Relaxed structures from a DFT study of these cases:
- interstitial Cl in Al2Ti (Cmmm)
- off-center Cl on Ti's site in Al2Ti (Cmmm)
- off-center Cl on Al's site in Al2Ti (Cmmm)

They can include metastable forms and reference structures, such as a clean host or a free molecule. Learned potentials proposed many of the starting structures, and made any amorphous part.

A periodic cell (Al143ClTi72), relaxed in r2SCAN:
216
Lattice="-11.747 0 11.9692 11.747 0 11.9692 -11.747 12.0779 0" pbc="T T T"
Al -0.036 0.034 1.982
Al -1.959 2.087 1.988
Al -3.915 3.953 1.993
Al -5.864 6.026 1.988
Al -7.772 8.029 1.952
Cl -9.789 9.809 2.68
Al -1.971 0.024 3.998
Ti -3.922 1.895 3.992
Ti -0.007 1.899 3.993
Ti -5.871 4.144 3.993
Ti -1.959 4.151 3.988
Al -7.822 6.02 3.994
Al -3.917 6.04 3.988
Ti -9.789 7.865 4.036
Ti -5.882 7.929 3.995
Ti -11.777 10.228 4.034
Ti -7.802 10.228 4.034
Al 1.958 0.091 4.085
Al -3.919 0.002 5.987
Al -0.02 0.017 6.008
Al 3.936 0.017 6.008
Al -5.875 2.082 5.986
Al -1.963 2.092 5.991
Al 1.958 2.1 6.005
Al -7.831 3.949 5.985
Al -3.918 3.957 5.985
Al -0.004 3.959 5.985
Al -9.789 6.021 5.999
Al -5.874 6.039 5.984
Al -1.959 6.04 5.982
Al -11.743 8.131 5.978
Al -7.835 8.131 5.978
Al -3.918 8.122 5.983
Al -13.713 9.996 6.001
Al -9.789 10.003 6.038
Al -5.865 9.996 6.001
Al -5.875 0 7.978
Al -1.964 0.004 7.989
Al 1.958 0.004 7.988
Al 5.88 0.004 7.989
Ti -7.834 1.89 7.979
Ti -3.92 1.892 7.98
Ti -0.006 1.894 7.99
Ti 3.922 1.894 7.99
Ti -9.789 4.148 7.979
Ti -5.875 4.149 7.977
Ti 1.958 4.149 7.98
Ti -1.96 4.15 7.979
Al -11.748 6.039 7.983
Al -7.831 6.039 7.983
Al -3.919 6.038 7.976
Al -0.001 6.038 7.976
Ti -13.703 7.925 7.981
Ti -9.789 7.926 7.981
Ti -5.876 7.925 7.981
Ti -1.961 7.926 7.973
Ti -15.662 10.188 7.98
Ti -11.754 10.192 7.988
Ti -7.824 10.192 7.988
Ti -3.917 10.188 7.98
Al -7.833 0.007 9.972
Al -3.915 0.001 9.973
Al -0.002 -0.001 9.979
Al 3.918 -0.001 9.979
Al 7.831 0.001 9.973
Al -9.789 2.082 9.972
Al -5.875 2.087 9.971
Al -1.961 2.083 9.973
Al 1.958 2.083 9.976
Al 5.876 2.083 9.973
Al -11.745 3.957 9.971
Al -7.833 3.957 9.971
Al -3.92 3.954 9.971
Al -0.001 3.951 9.971
Al 3.917 3.951 9.971
Al -13.703 6.039 9.974
Al -9.789 6.041 9.975
Al -5.876 6.039 9.974
Al -1.962 6.032 9.966
Al 1.958 6.03 9.969
Al -15.659 8.119 9.97
Al -11.748 8.124 9.976
Al -7.83 8.124 9.976
Al -3.919 8.119 9.97
Al -0.006 8.12 9.966
Al -17.611 9.997 9.959
Al -13.707 9.994 9.978
Al -9.789 9.994 9.977
Al -5.871 9.994 9.978
Al -1.967 9.997 9.959
Ti -17.611 7.918 11.947
Ti -1.968 7.918 11.947
Ti 1.958 7.91 11.937
Ti -19.535 10.184 11.927
Ti -0.043 10.184 11.927
Al -5.868 0.01 11.954
Al 9.784 0.01 11.954
Ti -11.745 1.902 11.96
Ti -7.834 1.902 11.96
Ti -3.912 1.892 11.965
Ti 0 1.888 11.967
Ti 3.916 1.888 11.967
Ti 7.828 1.892 11.965
Ti -13.702 4.15 11.968
Ti -5.877 4.15 11.968
Ti -1.964 4.139 11.962
Ti 1.958 4.142 11.968
Ti 5.88 4.139 11.962
Ti -9.789 4.155 11.968
Al -15.66 6.034 11.966
Al -11.748 6.043 11.971
Al -7.831 6.043 11.971
Al -3.918 6.034 11.966
Al -0.007 6.019 11.952
Al 3.923 6.019 11.952
Ti -13.709 7.93 11.971
Ti -9.789 7.931 11.971
Ti -5.869 7.93 11.971
Ti -15.673 10.188 11.972
Ti -11.749 10.188 11.973
Ti -7.829 10.188 11.973
Ti -3.905 10.188 11.972
Al -21.536 12.048 11.985
Al -13.707 12.076 11.971
Al -9.789 12.076 11.972
Al -5.871 12.076 11.971
Al -0.059 8.029 13.921
Al -7.795 0.034 13.951
Al -3.921 0.005 13.962
Al -0.001 -0.001 13.965
Al 3.917 -0.001 13.965
Al 7.837 0.005 13.962
Al -9.789 2.081 13.957
Al -5.872 2.087 13.957
Al -1.957 2.08 13.963
Al 1.958 2.083 13.965
Al 5.873 2.08 13.963
Al -11.745 3.961 13.963
Al -7.833 3.961 13.963
Al -3.916 3.953 13.962
Al -0.003 3.953 13.962
Al 3.918 3.953 13.962
Al -13.705 6.042 13.964
Al -9.789 6.043 13.965
Al -5.873 6.042 13.964
Al -1.967 6.026 13.957
Al 1.958 6.038 13.958
Al -15.672 8.126 13.965
Al -11.749 8.125 13.964
Al -7.829 8.125 13.964
Al -3.906 8.126 13.965
Al -17.65 9.999 13.961
Al -13.711 9.994 13.966
Al -9.789 9.994 13.965
Al -5.868 9.994 13.966
Al -1.928 9.999 13.961
Al -5.86 0.024 15.967
Ti -7.824 1.899 15.963
Ti -3.909 1.895 15.961
Ti -0.001 1.886 15.959
Ti 3.917 1.886 15.959
Ti -1.96 4.144 15.962
Ti 1.958 4.149 15.956
Ti -9.789 4.15 15.957
Ti -5.873 4.151 15.957
Al -11.747 6.042 15.957
Al -7.831 6.042 15.957
Al -3.914 6.04 15.957
Al -0.009 6.02 15.963
Ti -13.707 7.931 15.958
Ti -9.789 7.931 15.958
Ti -5.871 7.931 15.958
Ti -1.949 7.929 15.964
Ti -15.682 10.194 15.954
Ti -11.748 10.187 15.956
Ti -7.83 10.187 15.956
Ti -3.896 10.194 15.954
Al -13.707 12.075 15.957
Al -9.789 12.076 15.958
Al -5.872 12.075 15.957
Al -3.913 0.002 17.956
Al -5.868 2.092 17.96
Al -1.956 2.082 17.955
Al 1.958 2.079 17.952
Al 0 3.949 17.954
Al -7.828 3.959 17.954
Al -3.913 3.957 17.954
Al -9.789 6.041 17.953
Al -5.872 6.04 17.951
Al -1.957 6.039 17.953
Al -11.748 8.125 17.954
Al -7.831 8.125 17.954
Al -3.913 8.122 17.952
Al -13.708 9.994 17.951
Al -9.789 9.995 17.954
Al -5.871 9.994 17.951
Al -11.747 12.074 17.954
Al -7.832 12.074 17.954
Al -1.956 0 19.947
Al 1.958 -0.001 19.95
Ti -3.912 1.892 19.949
Ti 0.003 1.89 19.948
Ti -1.956 4.149 19.947
Ti -5.871 4.15 19.948
Al -7.83 6.038 19.945
Al -3.913 6.038 19.945
Ti -5.87 7.926 19.942
Ti -9.789 7.931 19.952
Ti -11.745 10.187 19.957
Ti -7.834 10.187 19.957
Al 0.002 0.007 21.942
Al -1.956 2.087 21.941
Al -3.912 3.954 21.94
Al -5.87 6.032 21.935
Al -7.825 8.12 21.935
Al -9.789 9.996 21.969
